Relaxed structures: Fm-3m KBr(100) on Fm-3m SrSe(100)

1 cell of KBr(100) on 1 of SrSe(100), with [01-1] along [011]; the film is strained by −4.5% and −4.5% in the plane and +0.4% along its normal. The learned potential PET-MAD placed the film on the substrate, for up to three pairs of terminations. DFT then relaxed up to 6 Å on each side of the interface, with the rest of the substrate held and the rest of the film rigid, and the same atoms of each slab alone.

The strained slab of Fm-3m KBr(100) alone (6 Br and 6 K atoms), relaxed in r2SCAN+rVV10:
12
Lattice="4.4203 0 0 0 4.4203 0 0 0 30.24" pbc="T T F"
K 2.238 2.177 6.907
Br 0.027 4.388 6.885
Br 2.234 2.165 10.191
K 0.024 4.376 10.183
K 2.239 2.145 13.473
Br 0.028 4.355 13.473
Br 2.239 2.145 16.76
K 0.028 4.355 16.76
Br 0.035 4.361 20.048
K 2.246 2.151 20.056
K 0.03 4.357 23.331
Br 2.24 2.148 23.355
